Relaxed surfaces of InSeBa (P4/nmm)

Miller indices refer to the conventional cell with roughly a = 4.6 Å, c = 18.5 Å. A slab's termination, or an adsorbate's site, needn't be the most stable one. Unless it was free, the lattice is the bulk crystal's, which may come from another functional.

A (001) slab (4 Ba, 4 In and 4 Se atoms), relaxed in r2SCAN+rVV10 with the first 4 atoms held:
12
Lattice="4.7852 0 0 0 4.7852 0 0 0 31.3294" pbc="T T F"
Ba 1.196 1.196 13.08
Se 3.589 3.589 13.591
Se 1.196 1.196 16.52
Ba 3.589 3.589 16.71
In 1.196 1.196 7.158
In 3.589 1.196 9.183
In 1.196 3.589 9.183
In 3.589 3.589 10.925
Ba 1.196 1.196 19.889
Se 3.589 3.589 19.95
Se 1.196 1.196 23.145
Ba 3.589 3.589 23.138
